Relaxed point defects in ZnGeSb2 (I-42d)

Each is one defect in a periodic cell, named by the atoms that it adds and removes. Nearby atoms may have rearranged, and its site needn't be the most stable one. Unless it was free, the lattice is the bulk crystal's, which may come from another functional.

One interstitial Mn atom (Ge12MnSb24Zn12, charge +3, atomic moments summing to 3.9 μB), relaxed in r2SCAN:
49
Lattice="3.0594 -9.1782 -6.081 3.0594 9.1782 -6.081 9.1782 -3.0594 6.081" pbc="T T T"
Zn 6.176 -3.028 -9.079
Ge 9.188 -0.001 -9.097
Sb 4.609 -4.562 -7.551
Sb 7.66 -1.545 -7.576
Sb 4.649 1.511 -7.627
Zn 9.173 -3.071 -6.052
Zn 3.151 2.984 -6.13
Ge 6.152 -6.138 -6.043
Zn 3.05 -3.035 -6.05
Ge 6.132 -0.014 -6.033
Ge 12.233 -0.007 -6.039
Sb 13.794 -4.574 -4.568
Sb 7.704 1.536 -4.556
Sb 4.614 4.575 -4.559
Sb 4.569 -7.655 -4.54
Sb 7.683 -4.582 -4.538
Sb 4.581 -1.553 -4.544
Sb 10.689 -1.555 -4.546
Zn 3.075 -6.11 -3.044
Zn 9.167 -6.107 -3.003
Ge 6.12 -3.081 -3.005
Ge 12.226 -3.079 -3
Zn 3.127 -0.008 -3.023
Zn 9.167 -0.04 -3.036
Ge 6.131 3.005 -2.999
Sb 7.627 4.649 -1.551
Sb 10.669 -10.788 -1.461
Sb 7.665 -7.635 -1.502
Sb 4.582 -4.638 -1.508
Sb 10.701 -4.626 -1.499
Sb 1.561 -1.491 -1.527
Sb 7.657 -1.517 -1.514
Sb 4.603 1.478 -1.478
Sb 10.706 1.499 -1.544
Zn 6.135 -6.122 0
Ge 9.175 -3.067 0.007
Ge 3.081 -3.039 -0.01
Zn 6.137 -0.051 0.021
Zn 0.061 -0.006 0.011
Ge 9.134 3.08 -0.014
Sb 10.751 -7.655 1.526
Sb 7.636 -4.609 1.526
Mn 10.817 1.484 1.47
Sb 4.613 -1.538 1.552
Sb 10.747 -1.547 1.551
Sb 7.6 1.509 1.559
Zn 6.149 -3.075 3.025
Ge 9.222 -6.111 3.051
Ge 9.16 -0.044 3.131

One interstitial Mn atom (Ge12MnSb24Zn12, charge +1, atomic moments summing to 3.9 μB), relaxed in r2SCAN:
49
Lattice="3.0594 -9.1782 -6.081 3.0594 9.1782 -6.081 9.1782 -3.0594 6.081" pbc="T T T"
Zn 6.175 -2.993 -9.073
Sb 4.624 -4.542 -7.553
Sb 7.681 -1.535 -7.571
Sb 4.614 1.52 -7.634
Ge 6.152 -6.122 -6.068
Zn 9.188 -3.074 -6.057
Zn 3.056 -3.032 -6.07
Ge 6.126 0.002 -6.071
Sb 13.798 -4.583 -4.583
Sb 4.567 -1.524 -4.555
Sb 10.69 -1.527 -4.556
Sb 7.677 1.545 -4.557
Sb 4.542 4.599 -4.585
Sb 4.57 -7.638 -4.548
Sb 7.68 -4.582 -4.536
Ge 6.13 -9.172 -3.053
Zn 3.065 -6.108 -3.053
Zn 9.141 -6.086 -2.981
Ge 6.104 -3.065 -3.05
Ge 12.219 -3.081 -3.048
Zn 3.095 -0.001 -3.031
Zn 9.158 -0.013 -3.049
Ge 6.105 3.056 -3.04
Sb 10.71 -10.733 -1.515
Sb 7.636 -7.631 -1.5
Sb 4.58 -4.623 -1.518
Sb 10.705 -4.614 -1.505
Sb 1.534 -1.493 -1.538
Sb 7.637 -1.511 -1.531
Sb 4.587 1.5 -1.511
Sb 10.702 1.51 -1.544
Sb 7.645 4.635 -1.535
Zn 12.268 -0.074 -0.069
Ge 9.182 -9.178 -0.006
Zn 6.117 -6.108 -0.002
Ge 9.169 -3.056 -0.024
Ge 3.055 -3.045 -0.037
Zn 0.042 0.02 -0.017
Zn 6.097 -0.038 -0.024
Ge 9.118 3.032 0
Sb 10.752 -7.658 1.504
Sb 7.633 -4.593 1.519
Sb 10.736 -1.557 1.535
Sb 4.601 -1.549 1.532
Sb 7.497 1.54 1.54
Mn 10.788 1.506 1.537
Ge 9.213 -6.122 3.013
Zn 6.146 -3.061 3.029
Ge 9.161 0.049 3.021

One interstitial Mn atom (Ge12MnSb24Zn12, charge -1, atomic moments summing to 3.7 μB), loosely relaxed in r2SCAN:
49
Lattice="3.0594 -9.1782 -6.081 3.0594 9.1782 -6.081 9.1782 -3.0594 6.081" pbc="T T T"
Zn 6.12 -3.081 -9.151
Ge 9.143 -0.058 -9.148
Sb 4.6 -4.577 -7.599
Sb 7.654 -1.633 -7.597
Sb 4.6 1.496 -7.647
Ge 6.103 -6.17 -6.102
Zn 9.132 -3.271 -6.111
Ge 6.068 -0.084 -6.137
Ge 12.225 -0.04 -6.119
Zn 3.119 2.974 -6.11
Sb 10.658 -1.661 -4.704
Sb 7.632 1.519 -4.678
Sb 4.53 -7.676 -4.565
Sb 13.767 -4.631 -4.58
Sb 4.477 -1.537 -4.589
Sb 4.559 4.556 -4.59
Sb 7.481 -4.549 -4.532
Sb 10.48 -7.493 -4.31
Zn 9.193 -0.049 -3.319
Zn 3.034 -6.113 -3.077
Ge 12.214 -3.084 -3.095
Ge 6.104 2.981 -3.091
Zn 9.157 6.074 -3.055
Ge 6.209 -2.796 -2.955
Zn 8.897 -5.923 -2.886
Zn 3.153 -0.023 -2.949
Sb 10.892 1.295 -1.803
Sb 4.629 -4.582 -1.666
Sb 7.658 4.503 -1.561
Sb 10.695 -10.791 -1.521
Sb 7.575 -7.684 -1.494
Sb 10.683 -4.613 -1.541
Sb 1.562 -1.513 -1.496
Sb 4.645 1.466 -1.461
Sb 8.013 -1.087 -1.23
Zn 6.071 -6.061 -0.062
Zn 12.215 -6.13 -0.057
Ge 3.091 -3.144 -0.061
Ge 9.269 -3.019 0.028
Ge 9.181 2.964 -0.023
Zn 12.231 6.075 0.009
Zn 6.12 0.054 0.172
Mn 9.504 0.54 0.381
Sb 10.726 -7.651 1.471
Sb 7.631 -4.564 1.474
Sb 4.592 -1.587 1.509
Sb 10.793 -1.547 1.635
Ge 9.236 -6.057 2.984
Ge 9.082 0.063 3.09

One interstitial Mn atom (Ge12MnSb24Zn12, charge -3, atomic moments summing to 2.6 μB), loosely relaxed in r2SCAN:
49
Lattice="3.0594 -9.1782 -6.081 3.0594 9.1782 -6.081 9.1782 -3.0594 6.081" pbc="T T T"
Zn 6.119 -3.061 -9.186
Ge 9.175 -0.059 -9.149
Sb 4.652 -4.62 -7.643
Sb 7.627 -1.59 -7.593
Sb 4.505 1.667 -7.611
Ge 6.06 0.046 -6.177
Ge 6.139 -6.171 -6.104
Zn 3.085 9.117 -6.106
Zn 9.105 -3.083 -6.045
Sb 4.638 -1.653 -4.666
Sb 4.551 -7.682 -4.572
Sb 13.755 -4.585 -4.586
Sb 10.646 -1.516 -4.589
Sb 7.625 1.614 -4.639
Sb 4.531 4.599 -4.648
Sb 7.658 -4.671 -4.535
Zn 9.136 0.072 -3.179
Zn 3.023 -6.103 -3.116
Ge 12.241 -3.017 -3.076
Ge 6.097 3.146 -3.099
Ge 6.241 -3.013 -3.033
Ge 12.141 2.908 -2.995
Zn 9.083 -6.118 -2.897
Zn 3.35 -0.324 -2.884
Sb 4.622 -4.642 -1.65
Sb 7.543 4.891 -1.714
Sb 10.708 -4.58 -1.559
Sb 1.528 -1.593 -1.556
Sb 4.64 1.519 -1.578
Sb 10.696 -10.808 -1.507
Sb 7.594 -7.68 -1.454
Sb 7.786 -1.27 -1.398
Sb 10.431 1.316 -1.275
Zn 12.252 -6.144 -0.128
Ge 3.097 -3.118 -0.09
Ge 9 3.264 -0.139
Ge 9.21 -9.204 -0.003
Zn 6.132 -6.007 -0.005
Ge 9.283 -2.978 0.011
Zn 12.125 -0.116 0.123
Zn 6.141 0.205 0.052
Mn 9.197 -0.098 0.667
Sb 4.62 -1.464 1.385
Sb 10.764 -7.6 1.453
Sb 7.747 -4.56 1.486
Sb 7.576 1.793 1.551
Sb 10.986 -1.82 1.775
Zn 6.166 -2.978 2.838
Ge 9.26 -0.146 3.085

One interstitial Mn atom (Ge12MnSb24Zn12, charge -2, atomic moments summing to 3.1 μB), relaxed in r2SCAN:
49
Lattice="3.0594 -9.1782 -6.081 3.0594 9.1782 -6.081 9.1782 -3.0594 6.081" pbc="T T T"
Zn 6.117 -3.069 -9.17
Ge 9.171 -0.061 -9.151
Zn 6.1 3.034 -9.129
Sb 4.626 -4.572 -7.586
Sb 7.642 -1.61 -7.607
Sb 4.557 1.514 -7.633
Ge 6.124 -6.141 -6.076
Zn 9.119 -3.243 -6.113
Ge 6.037 -0.079 -6.138
Ge 6.127 6.012 -6.15
Sb 10.665 -1.647 -4.7
Sb 7.623 1.495 -4.674
Sb 4.555 -7.674 -4.559
Sb 13.758 -4.609 -4.608
Sb 4.55 -1.607 -4.557
Sb 4.525 4.537 -4.61
Sb 7.518 -4.55 -4.492
Sb 10.35 -7.482 -4.43
Zn 9.171 -0.076 -3.3
Ge 12.213 -3.094 -3.089
Ge 6.095 2.989 -3.1
Zn 3.168 -0.079 -3.002
Zn 8.944 -5.971 -2.893
Ge 6.289 -2.797 -2.894
Sb 10.762 1.365 -1.754
Sb 4.637 -4.582 -1.665
Sb 10.743 -10.758 -1.569
Sb 10.708 -4.663 -1.553
Sb 7.641 4.576 -1.611
Sb 7.57 -7.673 -1.474
Sb 1.563 -1.523 -1.513
Sb 4.57 1.484 -1.518
Sb 8.107 -0.989 -1.11
Ge 9.186 -9.223 -0.052
Zn 6.053 -6.072 -0.036
Zn 12.249 -6.141 -0.036
Ge 9.293 -3.052 0.004
Zn 12.189 -0.094 -0.029
Zn 0.008 -0.016 -0.014
Ge 9.106 3.018 -0.031
Zn 6.02 0.054 0.07
Mn 9.512 0.643 0.643
Sb 10.759 -7.675 1.475
Sb 7.671 -4.607 1.463
Sb 4.589 -1.595 1.472
Sb 10.81 -1.657 1.637
Ge 9.245 -6.119 2.999
Zn 6.147 -3.092 2.975
Ge 9.165 0.076 3.052

One interstitial Mn atom (Ge12MnSb24Zn12, atomic moments summing to 4.4 μB), loosely relaxed in r2SCAN:
49
Lattice="3.0594 -9.1782 -6.081 3.0594 9.1782 -6.081 9.1782 -3.0594 6.081" pbc="T T T"
Zn 6.163 -3.004 -8.98
Sb 4.654 1.527 -7.637
Sb 4.613 -4.57 -7.521
Sb 7.716 -1.537 -7.53
Ge 6.17 -6.138 -6.063
Ge 6.143 0.005 -6.074
Ge 12.224 -0.028 -6.076
Zn 9.221 -3.064 -6.027
Sb 4.571 -7.653 -4.566
Sb 4.581 -1.532 -4.561
Sb 4.486 4.62 -4.588
Sb 7.702 -4.598 -4.531
Sb 13.839 -4.606 -4.517
Sb 10.677 -1.509 -4.502
Sb 7.668 1.565 -4.547
Ge 6.13 -9.177 -3.054
Zn 3.079 -6.101 -3.088
Ge 6.114 -3.083 -3.059
Ge 12.221 3.025 -3.054
Ge 6.089 3.113 -3.078
Zn 9.189 -6.123 -3.012
Ge 12.243 -3.071 -3.037
Zn 3.096 -0.021 -3.027
Zn 9.134 0.02 -3.011
Sb 1.513 -1.508 -1.552
Sb 4.602 1.523 -1.552
Sb 7.603 4.717 -1.605
Sb 10.676 -10.773 -1.492
Sb 7.658 -7.636 -1.512
Sb 4.579 -4.63 -1.526
Sb 10.711 -4.614 -1.516
Sb 7.633 -1.525 -1.53
Sb 10.67 1.495 -1.476
Zn 12.265 -0.104 -0.07
Zn 6.12 0.013 -0.06
Zn 6.128 -6.119 -0.011
Zn 12.225 -6.093 0.016
Ge 3.036 -3.052 -0.044
Ge 9.166 -3.075 -0.021
Zn 0.014 -0.015 -0.007
Ge 9.114 3.129 -0.021
Sb 10.727 -7.656 1.502
Sb 7.611 -4.592 1.527
Sb 10.759 -1.592 1.517
Sb 4.597 -1.499 1.465
Sb 7.582 1.546 1.495
Mn 10.77 1.484 1.564
Zn 6.109 -3.001 2.973
Ge 9.173 0.003 3.021

One interstitial Mn atom (Ge12MnSb24Zn12, charge +2, atomic moments summing to 4.5 μB), relaxed in r2SCAN:
49
Lattice="3.0594 -9.1782 -6.081 3.0594 9.1782 -6.081 9.1782 -3.0594 6.081" pbc="T T T"
Zn 6.171 -3.009 -9.099
Sb 4.585 -4.557 -7.57
Sb 7.659 -1.529 -7.586
Sb 4.615 1.532 -7.629
Ge 6.136 -6.125 -6.076
Zn 9.162 -3.057 -6.058
Ge 6.121 0.005 -6.072
Ge 12.22 0.011 -6.069
Zn 3.119 3.014 -6.139
Sb 13.778 -4.572 -4.584
Sb 4.577 -1.534 -4.562
Sb 10.681 -1.533 -4.553
Sb 7.688 1.539 -4.566
Sb 4.607 4.6 -4.573
Sb 4.556 -7.634 -4.545
Sb 7.674 -4.588 -4.55
Ge 6.122 -9.165 -3.054
Zn 3.064 -6.098 -3.048
Zn 9.166 -6.099 -3.015
Ge 6.112 -3.072 -3.045
Ge 12.214 -3.066 -3.031
Zn 3.122 0.002 -3.038
Zn 9.153 -0.025 -3.048
Ge 6.12 3.023 -3.034
Sb 10.697 1.52 -1.556
Sb 7.601 4.657 -1.556
Sb 10.655 -10.78 -1.46
Sb 7.645 -7.624 -1.514
Sb 4.584 -4.623 -1.517
Sb 10.702 -4.614 -1.508
Sb 1.538 -1.477 -1.544
Sb 7.635 -1.511 -1.528
Sb 4.598 1.497 -1.492
Ge 3.073 -3.021 -0.051
Ge 9.124 3.091 -0.05
Zn 6.124 -6.11 -0.01
Zn 12.219 -6.086 0.02
Ge 9.162 -3.058 -0.028
Zn 0.053 0.006 -0.001
Zn 6.122 -0.037 -0.002
Sb 10.741 -7.655 1.519
Sb 7.625 -4.589 1.518
Sb 4.603 -1.537 1.539
Sb 10.73 -1.55 1.542
Sb 7.592 1.523 1.542
Mn 10.797 1.492 1.496
Ge 9.213 -6.098 3.013
Zn 6.132 -3.065 3.015
Ge 9.138 -0.047 3.102
